Relaxed structures from a DFT study of interstitial H in amorphous In-Ga-Sn-Zn oxide (In:Ga:Sn:Zn = 2:1:1:2)

They can include metastable forms and reference structures, such as a clean host or a free molecule. Learned potentials proposed many of the starting structures, and made any amorphous part.

A periodic cell (Ga10HIn20O85Sn10Zn20, charge +1), relaxed in r2SCAN:
146
Lattice="12.1908 0 0 0 12.1908 0 0 0 12.1908" pbc="T T T"
O 11.892 0.543 0.366
O 8.419 7.569 0.371
Sn 3.802 1.444 0.469
O 2.139 2.537 0.56
O 5.551 0.49 0.7
O 8.359 2.079 0.679
Zn 3.396 7.175 0.68
O 5.371 7.304 0.958
O 3.408 5.273 1.065
O 9.739 11.259 1.051
In 0.178 2.549 1.216
Zn 5.495 5.255 1.194
O 11.116 6.168 1.191
In 12.048 8.228 1.419
In 8.593 9.538 1.401
O 2.079 8.249 1.56
Zn 5.729 10.989 1.566
Sn 2.454 10.273 1.699
O 2.919 0.065 1.789
O 8.245 4.452 1.781
O 0.417 10.288 1.835
In 8.822 6.507 2.081
O 4.428 9.762 2.278
In 11.285 11.89 2.318
O 10.194 8.62 2.429
O 10.758 3.452 2.543
Sn 8.702 2.632 2.648
O 1.219 4.303 2.606
O 7.328 10.634 2.665
O 3.757 2.587 2.771
In 5.381 7.834 2.923
O 0.398 1.38 2.995
Sn 3.19 4.708 3.029
Sn 11.711 5.272 3.007
O 5.3 4.981 3.091
Zn 2.244 1.231 3.237
O 6.918 1.635 3.221
O 7.481 7.756 3.192
O 9.773 1.034 3.278
O 0.239 7.152 3.401
O 3.456 6.824 3.537
Zn 1.944 8.002 3.64
O 9.985 6.156 3.783
Ga 7.236 12.032 3.763
O 2.313 10.019 3.879
Sn 4.94 1.674 4.121
O 5.354 11.922 4.08
In 11.25 2.249 4.383
Zn 6.616 4.463 4.4
In 10.648 8.175 4.449
Zn 4.311 10.248 4.373
O 11.57 11.406 4.396
O 8.504 3.425 4.581
O 3.104 1.095 5.003
O 11.619 4.378 4.983
O 2.806 4.784 5.038
O 5.257 8.304 4.96
Ga 0.886 10.516 4.973
Zn 7.238 7.845 5.165
O 5.673 2.984 5.375
O 7.575 5.829 5.38
O 0.177 8.902 5.421
O 7.977 12.163 5.406
In 9.609 5.112 5.568
In 3.986 6.622 5.621
O 9.415 9.492 5.594
In 9.915 11.556 5.624
O 0.457 2.087 6.046
O 10.095 1.625 6.069
In 7.848 1.97 6.128
In 1.229 4.122 6.208
O 4.118 10.516 6.288
O 10.583 7.045 6.475
O 2.522 7.946 6.471
O 1.336 11.307 6.577
Sn 2.086 1.047 6.778
O 4.993 5.39 6.86
Zn 4.563 3.518 6.962
In 0.488 7.604 7.008
O 6.046 0.922 7.097
O 7.394 7.854 7.153
O 2.692 2.957 7.302
Ga 4.916 11.788 7.336
In 7.009 5.636 7.386
Ga 11.315 1.564 7.504
In 9.346 8.585 7.5
O 7.217 3.366 7.611
O 9.273 4.946 7.644
O 0.578 5.571 7.586
Sn 3.461 9.258 7.675
O 10.613 11.82 7.725
O 3.448 0.442 8.143
O 8.385 1.301 8.316
O 4.695 7.823 8.271
O 0.725 1.01 8.43
Zn 10.764 5.812 8.379
O 11.698 8.942 8.416
Zn 6.408 8.899 8.492
In 0.32 11.027 8.474
O 8.342 10.197 8.623
Ga 6.505 1.785 8.719
O 5.019 10.484 8.75
O 10.896 2.836 8.772
Ga 9.055 11.889 8.82
O 4.921 2.884 8.936
In 8.894 3.399 9.066
O 2.259 10.04 9.118
Zn 3.046 2.298 9.336
O 9.491 7.428 9.339
O 6.751 5.522 9.399
O 2.098 7.36 9.414
Zn 1.35 5.55 9.461
Ga 3.926 6.998 9.715
H 6.089 11.654 9.659
Zn 3.583 11.471 9.883
O 6.217 0.362 10.012
O 1.823 3.757 10.027
Zn 0.111 2.85 10.071
O 11.685 6.158 10.088
Sn 11.16 8.182 10.239
O 6.845 8.321 10.291
O 7.288 2.783 10.426
Sn 5.623 4.13 10.381
O 4.034 5.366 10.426
O 12.096 11.169 10.468
Zn 8.223 9.713 10.593
In 7.97 6.579 10.746
O 9.138 12.087 10.666
Ga 2.094 8.937 10.762
O 2.962 0.805 10.852
O 9.186 4.732 10.934
O 3.836 8.221 11.165
O 10.054 9.504 11.245
O 0.474 8.361 11.527
Ga 10.643 11.422 11.613
Zn 1.265 12.099 11.555
O 11.617 3.409 11.738
Zn 10.996 5.18 11.713
In 7.399 0.504 11.808
O 4.618 3.087 11.82
Zn 2.808 4.117 11.758
Zn 5.765 8.69 11.839
O 2.493 10.477 11.827
O 6.659 4.989 11.937
Ga 8.095 3.772 12.142
O 7.024 10.343 12.148

A periodic cell (Ga10HIn20O85Sn10Zn20, charge +1), relaxed in HSE06:
146
Lattice="12.1908 0 0 0 12.1908 0 0 0 12.1908" pbc="T T T"
Ga 8.149 3.872 0.039
O 6.976 10.147 0.019
O 11.872 0.556 0.373
Sn 3.79 1.387 0.402
O 8.47 7.52 0.36
O 5.575 0.49 0.599
O 2.159 2.501 0.592
O 8.377 2.162 0.699
Zn 3.382 7.144 0.711
O 5.352 7.263 1.002
O 3.403 5.24 1.082
O 9.795 11.186 1.074
In 0.19 2.542 1.233
Zn 5.491 5.25 1.221
O 11.152 6.181 1.217
In 12.048 8.242 1.433
In 8.577 9.53 1.421
Zn 5.791 10.976 1.476
O 2.078 8.257 1.56
Sn 2.463 10.271 1.696
O 2.96 0.056 1.774
O 8.273 4.499 1.849
O 0.436 10.292 1.847
In 8.852 6.549 2.115
O 4.442 9.794 2.275
In 11.3 11.893 2.316
O 10.181 8.595 2.442
O 10.779 3.47 2.558
O 1.234 4.316 2.64
Sn 8.719 2.651 2.676
O 7.338 10.672 2.661
O 3.755 2.614 2.834
In 5.373 7.872 2.929
O 0.411 1.377 3.003
Sn 11.726 5.28 3.017
Sn 3.2 4.704 3.054
O 5.29 4.965 3.114
Zn 2.271 1.251 3.206
O 6.923 1.669 3.23
O 7.47 7.767 3.189
O 9.802 1.067 3.261
O 0.24 7.158 3.404
O 3.457 6.82 3.539
Zn 1.947 8.003 3.628
O 10.006 6.167 3.809
Ga 7.229 12.063 3.752
O 2.308 10.028 3.868
O 5.364 11.964 4.117
Sn 4.937 1.698 4.155
Zn 4.292 10.305 4.341
In 11.269 2.255 4.383
Zn 6.614 4.462 4.417
O 11.56 11.385 4.386
In 10.663 8.177 4.462
O 8.53 3.417 4.602
O 3.099 1.089 5.009
O 11.623 4.385 4.987
O 5.255 8.277 4.963
Ga 0.883 10.514 4.967
O 2.803 4.807 5.061
Zn 7.214 7.807 5.167
O 5.656 3.008 5.388
O 7.596 5.812 5.396
O 0.197 8.89 5.415
O 8.021 12.177 5.371
In 9.624 5.111 5.575
In 3.978 6.632 5.619
O 9.452 9.492 5.619
In 9.934 11.545 5.636
O 10.124 1.606 6.07
In 7.901 1.953 6.121
O 0.458 2.114 6.051
In 1.222 4.138 6.21
O 4.086 10.492 6.266
O 10.584 7.055 6.499
O 2.523 7.931 6.509
O 1.307 11.323 6.565
Sn 2.07 1.054 6.761
Zn 4.525 3.564 6.943
O 5.011 5.422 6.854
O 6.044 0.898 7.021
In 0.484 7.611 7.01
O 7.392 7.828 7.156
O 2.674 2.962 7.298
Ga 4.9 11.78 7.273
In 7.017 5.617 7.39
Ga 11.313 1.554 7.52
In 9.321 8.585 7.501
O 7.243 3.336 7.588
O 9.296 4.91 7.64
O 0.578 5.584 7.582
Sn 3.466 9.253 7.678
O 10.596 11.81 7.741
O 3.454 0.45 8.094
O 8.361 1.271 8.311
O 4.673 7.826 8.305
O 0.728 0.996 8.403
Zn 10.741 5.857 8.377
O 11.732 8.945 8.427
Zn 6.398 8.88 8.488
In 0.315 11.029 8.47
Ga 6.472 1.782 8.622
O 8.328 10.184 8.637
O 5.016 10.481 8.691
O 10.86 2.772 8.824
Ga 9.039 11.872 8.836
O 4.932 2.907 8.908
In 8.873 3.39 9.069
O 2.266 10.032 9.114
Zn 3.043 2.331 9.309
O 9.509 7.428 9.318
O 6.86 5.41 9.405
Zn 1.321 5.559 9.462
O 2.093 7.353 9.462
H 6.069 11.659 9.59
Ga 3.911 6.995 9.743
Zn 3.573 11.496 9.81
O 6.13 0.375 9.929
O 1.814 3.767 10.04
Zn 0.088 2.873 10.1
O 11.671 6.187 10.098
Sn 11.156 8.208 10.232
O 6.84 8.25 10.267
O 7.285 2.72 10.429
Sn 5.643 4.103 10.387
O 4.086 5.358 10.421
O 12.036 11.215 10.444
Zn 8.161 9.716 10.62
In 8.01 6.573 10.728
O 9.047 12.086 10.697
O 2.925 0.789 10.82
Ga 2.091 8.928 10.778
O 9.202 4.73 10.952
O 3.822 8.198 11.199
O 10.023 9.521 11.186
O 0.445 8.396 11.534
Ga 10.592 11.421 11.612
Zn 1.225 12.065 11.556
In 7.337 0.809 11.65
Zn 11.022 5.212 11.732
O 4.602 3.028 11.762
O 11.663 3.45 11.781
Zn 2.816 4.085 11.774
Zn 5.769 8.592 11.845
O 2.464 10.471 11.838
O 6.648 4.947 11.955

A periodic cell (Ga10HIn20O85Sn10Zn20, charge -1), relaxed in r2SCAN:
146
Lattice="12.1908 0 0 0 12.1908 0 0 0 12.1908" pbc="T T T"
O 6.913 10.116 0.012
O 11.893 0.518 0.387
O 8.447 7.518 0.38
Sn 3.809 1.428 0.532
O 2.128 2.505 0.62
Zn 3.259 7.161 0.632
O 5.58 0.489 0.687
O 8.355 2.122 0.711
O 5.224 7.312 0.941
O 3.313 5.267 1.082
Zn 5.385 5.267 1.14
O 9.77 11.172 1.094
In 0.139 2.506 1.212
O 11.203 6.143 1.196
In 8.555 9.495 1.413
In 12.034 8.213 1.458
Zn 5.753 10.936 1.484
O 2.038 8.242 1.635
O 8.202 4.477 1.836
Sn 2.42 10.283 1.816
O 2.949 0.072 1.898
O 0.38 10.261 1.919
In 8.793 6.515 2.126
O 4.412 9.786 2.341
In 11.271 11.867 2.354
O 10.749 3.446 2.519
O 10.161 8.556 2.474
Sn 8.688 2.639 2.663
O 1.225 4.273 2.699
O 7.321 10.648 2.659
O 3.779 2.617 2.832
In 5.326 7.813 2.922
O 0.374 1.362 3.013
Sn 11.709 5.25 3.021
Sn 3.191 4.73 3.084
O 5.286 5.056 3.055
O 7.427 7.771 3.179
O 9.766 1.038 3.27
Zn 2.227 1.308 3.251
O 6.894 1.676 3.266
O 0.22 7.134 3.488
O 3.444 6.838 3.597
Zn 1.918 7.989 3.727
Ga 7.217 12.061 3.721
O 9.979 6.122 3.788
O 2.249 10.002 3.947
O 5.362 11.933 4.143
Sn 4.905 1.668 4.24
In 11.232 2.21 4.407
Zn 6.598 4.492 4.351
Zn 4.288 10.243 4.387
In 10.66 8.133 4.525
O 11.54 11.385 4.451
O 8.498 3.431 4.592
O 3.049 1.155 5.021
O 11.577 4.319 4.973
O 5.254 8.337 4.965
O 2.797 4.834 5.091
Ga 0.841 10.484 5.075
Zn 7.225 7.888 5.184
O 8.001 0.008 5.349
O 5.596 3.108 5.362
O 7.551 5.841 5.353
In 9.592 5.114 5.585
O 0.104 8.902 5.595
O 9.348 9.451 5.606
In 3.969 6.725 5.717
In 9.883 11.506 5.678
O 10.063 1.618 6.088
O 0.44 2.019 6.093
In 7.843 1.97 6.112
In 1.185 4.088 6.17
O 3.974 10.695 6.239
O 2.506 8.098 6.406
O 10.529 7.008 6.499
H 6.719 10.279 6.505
O 1.281 11.333 6.656
Sn 2.138 1.03 6.843
O 5.891 0.904 6.898
Zn 4.467 3.596 6.947
O 4.962 5.447 6.924
Ga 5.629 11.298 6.929
In 0.589 7.581 7.199
O 7.388 7.786 7.183
O 2.634 3.009 7.283
In 6.998 5.606 7.37
Ga 11.273 1.562 7.525
O 0.42 5.469 7.54
In 9.336 8.561 7.538
O 7.146 3.306 7.598
O 9.205 4.891 7.641
Sn 3.415 9.452 7.678
O 10.565 11.818 7.763
O 4.541 7.854 8.215
O 3.382 0.589 8.282
O 8.26 1.236 8.3
Zn 10.69 5.791 8.381
Ga 6.308 1.679 8.55
Zn 6.316 8.82 8.459
O 11.592 8.934 8.452
In 0.276 11.038 8.539
O 0.625 1.057 8.551
O 5.025 10.425 8.612
O 8.383 10.152 8.688
O 10.781 2.801 8.808
O 4.884 2.934 8.925
Ga 8.992 11.872 8.866
In 8.782 3.362 9.079
O 1.915 7.14 9.099
O 2.095 9.942 9.116
Zn 3.014 2.255 9.346
Zn 1.236 5.361 9.396
O 6.841 5.395 9.39
O 9.46 7.37 9.358
Ga 3.696 6.959 9.575
Zn 4.288 11.892 9.774
O 6.095 0.426 9.916
Zn 0.085 2.642 10.05
O 1.792 3.655 10.061
O 11.643 6.127 10.098
O 6.775 8.237 10.251
Sn 11.117 8.151 10.271
Sn 5.595 4.133 10.387
O 4.011 5.389 10.411
O 12.091 11.134 10.543
O 7.307 2.826 10.565
Zn 8.101 9.709 10.618
In 7.959 6.559 10.75
O 9.085 12.12 10.713
Ga 2.031 9.146 10.837
O 3.058 0.735 10.945
O 9.191 4.75 10.996
O 3.612 8.143 11.075
O 9.985 9.492 11.232
O 0.47 8.348 11.523
Zn 1.314 12.112 11.546
In 7.268 0.811 11.592
Ga 10.598 11.4 11.64
O 11.648 3.361 11.701
Zn 11.014 5.133 11.718
Zn 2.768 4.077 11.772
Zn 5.659 8.59 11.772
O 4.614 3.11 11.873
O 6.62 5.04 11.944
O 2.449 10.508 11.999
Ga 8.074 3.831 12.189

A periodic cell (Ga10HIn20O85Sn10Zn20, charge -1), relaxed in HSE06:
146
Lattice="12.1908 0 0 0 12.1908 0 0 0 12.1908" pbc="T T T"
Ga 8.076 3.845 0.009
O 6.919 10.069 0.04
O 11.883 0.517 0.392
O 8.452 7.502 0.395
Sn 3.798 1.392 0.482
O 2.14 2.484 0.646
O 5.573 0.482 0.651
O 8.327 2.136 0.719
Zn 3.251 7.148 0.653
O 5.214 7.303 0.968
O 3.314 5.251 1.093
O 9.795 11.14 1.101
In 0.14 2.498 1.214
Zn 5.383 5.272 1.16
O 11.231 6.154 1.199
In 8.556 9.495 1.432
In 12.023 8.219 1.462
Zn 5.766 10.938 1.477
O 2.026 8.248 1.632
O 8.214 4.48 1.847
Sn 2.415 10.279 1.81
O 2.955 0.064 1.876
O 0.384 10.26 1.919
In 8.774 6.521 2.149
O 4.403 9.794 2.338
In 11.277 11.868 2.353
O 10.759 3.457 2.515
O 10.153 8.55 2.489
Sn 8.683 2.642 2.667
O 1.228 4.295 2.716
O 7.328 10.67 2.657
O 3.77 2.637 2.882
In 5.308 7.835 2.928
O 0.373 1.366 3.014
Sn 11.706 5.255 3.013
Sn 3.19 4.726 3.092
O 5.271 5.045 3.072
O 9.783 1.063 3.249
Zn 2.237 1.317 3.226
O 7.401 7.758 3.188
O 6.892 1.681 3.277
O 0.206 7.134 3.481
O 3.437 6.838 3.589
Zn 1.906 7.986 3.706
Ga 7.207 12.07 3.732
O 9.979 6.123 3.788
O 2.242 10.005 3.938
O 5.358 11.948 4.154
Sn 4.891 1.671 4.259
In 11.234 2.224 4.395
Zn 6.58 4.477 4.372
Zn 4.263 10.264 4.389
O 11.533 11.364 4.439
In 10.671 8.127 4.534
O 8.508 3.417 4.597
O 3.041 1.136 5.021
O 11.568 4.327 4.967
O 5.236 8.321 4.965
O 2.782 4.859 5.092
Ga 0.837 10.479 5.072
Zn 7.188 7.848 5.192
O 8.031 0.011 5.335
O 5.579 3.096 5.373
O 7.553 5.818 5.368
In 9.588 5.113 5.578
O 0.14 8.875 5.58
O 9.4 9.46 5.628
In 3.954 6.719 5.699
In 9.901 11.505 5.684
O 10.082 1.604 6.077
O 0.438 2.047 6.082
In 7.872 1.955 6.115
In 1.175 4.105 6.159
O 3.974 10.669 6.257
O 2.528 8.085 6.449
O 10.513 7.013 6.501
H 6.724 10.278 6.486
O 1.259 11.352 6.641
Sn 2.12 1.044 6.828
O 5.917 0.89 6.89
Zn 4.452 3.623 6.943
O 4.979 5.467 6.895
Ga 5.627 11.292 6.926
In 0.608 7.597 7.21
O 7.389 7.774 7.186
O 2.62 3.022 7.262
In 7.002 5.597 7.38
Ga 11.275 1.558 7.52
O 0.434 5.497 7.524
In 9.321 8.562 7.533
O 7.169 3.294 7.586
O 9.217 4.879 7.634
Sn 3.436 9.437 7.699
O 10.564 11.816 7.766
O 3.379 0.62 8.25
O 8.268 1.231 8.303
O 4.548 7.859 8.263
Zn 10.681 5.831 8.357
O 0.631 1.053 8.516
Ga 6.312 1.689 8.526
Zn 6.325 8.81 8.475
O 11.617 8.934 8.453
In 0.286 11.047 8.53
O 5.034 10.429 8.607
O 8.386 10.149 8.692
O 10.77 2.774 8.817
O 4.901 2.956 8.908
Ga 8.994 11.867 8.872
In 8.784 3.359 9.068
O 1.921 7.15 9.127
O 2.106 9.941 9.113
Zn 3.015 2.285 9.308
Zn 1.22 5.376 9.393
O 6.861 5.382 9.396
O 9.468 7.386 9.353
Ga 3.696 6.955 9.603
Zn 4.284 11.916 9.737
O 6.085 0.461 9.908
Zn 0.073 2.671 10.053
O 1.787 3.665 10.058
O 11.631 6.143 10.092
O 6.794 8.217 10.263
Sn 11.123 8.162 10.257
Sn 5.603 4.129 10.387
O 4.029 5.379 10.407
O 12.062 11.165 10.518
O 7.322 2.84 10.556
Zn 8.107 9.701 10.63
O 9.056 12.105 10.724
In 7.98 6.553 10.752
Ga 2.032 9.127 10.833
O 3.032 0.718 10.925
O 9.192 4.758 11.014
O 3.606 8.131 11.098
O 9.994 9.486 11.219
O 0.455 8.364 11.519
Zn 1.295 12.085 11.548
In 7.255 0.853 11.571
Ga 10.584 11.395 11.639
O 11.673 3.379 11.721
Zn 11.019 5.146 11.724
O 4.601 3.07 11.83
Zn 2.777 4.053 11.781
Zn 5.681 8.554 11.789
O 6.607 5.02 11.953
O 2.428 10.491 12.001

A periodic cell (Ga10HIn20O85Sn10Zn20, charge +1), relaxed in r2SCAN:
146
Lattice="12.1908 0 0 0 12.1908 0 0 0 12.1908" pbc="T T T"
Ga 8.117 3.875 0.006
O 11.879 0.52 0.391
O 8.418 7.633 0.411
Sn 3.794 1.51 0.548
O 2.097 2.533 0.561
O 5.568 0.586 0.683
O 8.411 2.168 0.694
Zn 3.274 7.151 0.66
O 5.255 7.29 0.927
Zn 5.407 5.227 1.146
O 3.33 5.266 1.08
O 9.789 11.118 1.108
In 0.143 2.513 1.236
O 11.157 6.163 1.216
In 12.094 8.211 1.465
Zn 5.62 11.069 1.532
O 2.072 8.258 1.633
In 8.647 9.449 1.612
O 8.235 4.503 1.837
Sn 2.441 10.295 1.797
O 2.968 0.084 1.873
O 0.413 10.278 1.885
In 8.873 6.511 2.098
O 4.426 9.774 2.319
In 11.289 11.863 2.359
O 10.756 3.442 2.544
O 10.277 8.556 2.533
O 7.301 10.739 2.477
Sn 8.721 2.657 2.666
O 1.23 4.261 2.674
O 3.77 2.588 2.762
In 5.39 7.824 2.888
O 0.39 1.355 3.025
Sn 11.731 5.246 3.042
Sn 3.194 4.722 3.063
O 5.303 4.997 3.058
O 7.528 7.863 3.13
O 6.929 1.676 3.217
O 9.764 1.024 3.267
Zn 2.237 1.243 3.291
O 0.282 7.108 3.488
O 3.483 6.822 3.57
Zn 1.969 7.995 3.741
Ga 7.263 12.064 3.686
O 10.005 6.124 3.805
O 2.295 10.016 3.933
O 5.38 11.933 4.032
Sn 4.947 1.677 4.134
In 11.233 2.204 4.413
Zn 6.618 4.476 4.376
Zn 4.348 10.237 4.361
O 11.556 11.37 4.452
O 8.519 3.413 4.607
In 10.727 8.104 4.557
O 5.33 8.309 4.923
O 3.118 1.123 5.035
O 11.6 4.315 4.983
Ga 0.874 10.484 5.05
O 2.84 4.774 5.073
Zn 7.297 7.888 5.157
O 7.577 5.851 5.346
O 7.983 12.13 5.346
O 5.649 3.033 5.354
In 9.612 5.097 5.587
O 0.183 8.885 5.582
O 9.376 9.429 5.591
In 4.042 6.663 5.651
In 9.896 11.49 5.681
O 10.078 1.573 6.098
In 7.86 1.937 6.126
O 0.448 2.038 6.076
In 1.222 4.082 6.172
O 4.093 10.532 6.24
O 2.578 8.017 6.382
O 10.578 7.005 6.518
O 1.343 11.312 6.628
Sn 2.099 1.036 6.82
Zn 4.535 3.539 6.94
O 4.999 5.402 6.898
O 6.035 0.927 6.997
In 0.632 7.561 7.173
O 7.401 7.831 7.165
O 2.68 2.957 7.322
Ga 4.957 11.755 7.273
In 7.022 5.635 7.374
Ga 11.3 1.525 7.537
O 0.463 5.459 7.534
In 9.367 8.556 7.53
O 7.201 3.318 7.612
O 9.237 4.919 7.65
Sn 3.45 9.318 7.693
O 10.589 11.8 7.786
O 3.519 0.455 8.13
O 4.645 7.822 8.27
O 8.331 1.258 8.373
Zn 10.732 5.816 8.363
O 11.643 8.928 8.434
O 0.722 1.009 8.484
Zn 6.388 8.883 8.474
In 0.316 11.006 8.519
O 8.346 10.151 8.636
Ga 6.431 1.726 8.668
O 5.009 10.432 8.667
O 10.84 2.774 8.814
O 4.915 2.906 8.947
Ga 9.005 11.851 8.881
In 8.852 3.389 9.072
O 1.957 7.168 9.059
O 2.153 9.944 9.105
Zn 3.038 2.314 9.343
Zn 1.267 5.391 9.379
O 6.821 5.456 9.394
O 9.493 7.399 9.37
Ga 3.719 6.933 9.575
Zn 4.243 11.886 9.922
O 6.092 0.39 9.982
Zn 0.075 2.744 10.099
O 1.784 3.685 10.056
O 11.68 6.128 10.092
Sn 11.185 8.148 10.253
O 6.847 8.285 10.278
Sn 5.614 4.161 10.385
O 4.001 5.37 10.41
O 7.317 2.831 10.515
O 12.115 11.159 10.525
Zn 8.233 9.654 10.608
In 7.987 6.582 10.757
Ga 2.065 9.169 10.836
O 9.034 12.009 10.751
O 3.031 0.829 10.891
O 9.209 4.783 10.981
O 3.62 8.122 11.075
O 10.06 9.485 11.22
H 6.145 10.847 11.182
O 0.524 8.348 11.521
Zn 1.309 12.141 11.545
In 7.303 0.893 11.626
Zn 11.038 5.169 11.726
Zn 5.564 8.514 11.684
Ga 10.625 11.382 11.652
O 11.603 3.381 11.751
Zn 2.769 4.12 11.757
O 4.634 3.163 11.886
O 6.657 5.056 11.942
O 6.516 10.32 11.913
O 2.516 10.553 11.964

A periodic cell (Ga10HIn20O85Sn10Zn20, charge +1), relaxed in HSE06:
146
Lattice="12.1908 0 0 0 12.1908 0 0 0 12.1908" pbc="T T T"
Ga 8.115 3.888 0.015
O 11.871 0.523 0.397
O 8.43 7.634 0.428
Sn 3.786 1.482 0.505
O 2.108 2.516 0.583
O 5.562 0.587 0.662
O 8.383 2.182 0.702
Zn 3.269 7.143 0.684
O 5.25 7.297 0.951
O 3.335 5.255 1.088
O 9.814 11.085 1.116
In 0.148 2.51 1.244
Zn 5.408 5.245 1.165
O 11.16 6.178 1.23
In 12.084 8.219 1.474
Zn 5.63 11.072 1.526
O 2.059 8.265 1.63
In 8.655 9.444 1.641
O 8.249 4.51 1.844
Sn 2.433 10.293 1.791
O 2.973 0.077 1.852
O 0.416 10.28 1.884
In 8.874 6.516 2.114
O 4.417 9.785 2.321
In 11.294 11.867 2.357
O 10.764 3.454 2.545
O 7.312 10.751 2.472
O 10.276 8.555 2.557
Sn 8.723 2.664 2.667
O 1.232 4.283 2.68
O 3.764 2.6 2.795
In 5.379 7.85 2.894
O 0.39 1.359 3.028
Sn 11.729 5.25 3.039
Sn 3.194 4.718 3.067
O 5.288 4.985 3.074
O 7.515 7.854 3.135
O 9.781 1.049 3.246
O 6.93 1.685 3.219
Zn 2.245 1.253 3.267
O 0.272 7.105 3.477
O 3.477 6.821 3.563
Zn 1.959 7.991 3.723
Ga 7.262 12.076 3.682
O 10.007 6.126 3.813
O 2.285 10.02 3.921
O 5.386 11.947 4.036
Sn 4.942 1.68 4.134
In 11.235 2.214 4.406
Zn 6.603 4.461 4.396
Zn 4.317 10.269 4.358
O 11.55 11.35 4.44
O 8.531 3.398 4.61
In 10.739 8.098 4.572
O 5.317 8.285 4.922
O 3.12 1.105 5.028
O 11.595 4.319 4.979
Ga 0.868 10.475 5.046
O 2.822 4.793 5.07
Zn 7.265 7.841 5.162
O 8.018 12.14 5.32
O 5.641 3.012 5.36
O 7.583 5.826 5.363
In 9.611 5.09 5.583
In 4.027 6.658 5.635
O 0.219 8.854 5.566
O 9.428 9.441 5.619
In 9.915 11.491 5.689
O 10.098 1.563 6.094
In 7.883 1.923 6.125
O 0.452 2.059 6.066
In 1.216 4.091 6.165
O 4.092 10.511 6.248
O 2.598 8.002 6.426
O 10.566 7.011 6.526
O 1.326 11.323 6.612
Sn 2.092 1.039 6.798
Zn 4.529 3.554 6.937
O 5.017 5.414 6.864
O 6.064 0.896 6.992
In 0.649 7.572 7.185
O 7.402 7.82 7.168
O 2.674 2.958 7.302
Ga 4.95 11.753 7.257
In 7.025 5.624 7.383
Ga 11.308 1.522 7.537
O 0.474 5.478 7.519
In 9.354 8.556 7.528
O 7.217 3.301 7.599
O 9.247 4.902 7.644
Sn 3.466 9.31 7.708
O 10.59 11.798 7.79
O 3.52 0.465 8.098
Zn 10.72 5.85 8.347
O 4.647 7.83 8.312
O 0.731 0.999 8.448
O 8.338 1.253 8.377
O 11.667 8.926 8.436
Zn 6.393 8.871 8.489
In 0.325 11.013 8.513
Ga 6.435 1.723 8.646
O 8.352 10.151 8.641
O 5.01 10.438 8.654
O 10.83 2.746 8.828
O 4.928 2.915 8.934
Ga 9.012 11.85 8.89
In 8.851 3.379 9.059
O 1.96 7.17 9.084
O 2.159 9.935 9.1
Zn 3.034 2.336 9.316
Zn 1.247 5.4 9.376
O 6.84 5.44 9.399
O 9.494 7.414 9.369
Ga 3.714 6.927 9.595
Zn 4.244 11.906 9.892
O 6.088 0.414 9.979
Zn 0.053 2.776 10.118
O 1.776 3.691 10.055
O 11.665 6.145 10.089
Sn 11.186 8.16 10.242
O 6.856 8.267 10.294
Sn 5.622 4.153 10.383
O 4.019 5.358 10.4
O 7.329 2.843 10.508
O 12.092 11.186 10.505
Zn 8.233 9.648 10.607
In 7.997 6.579 10.762
Ga 2.061 9.152 10.833
O 9.019 12.011 10.761
O 3.016 0.819 10.876
O 9.205 4.797 11
O 3.611 8.11 11.093
O 10.063 9.487 11.2
H 6.13 10.849 11.198
O 0.505 8.361 11.519
Zn 1.294 12.118 11.548
In 7.293 0.922 11.611
Zn 11.033 5.188 11.738
Zn 5.556 8.505 11.686
Ga 10.614 11.378 11.651
O 4.62 3.128 11.844
O 11.626 3.409 11.781
Zn 2.78 4.1 11.762
O 6.643 5.042 11.947
O 6.486 10.305 11.916
O 2.496 10.536 11.966
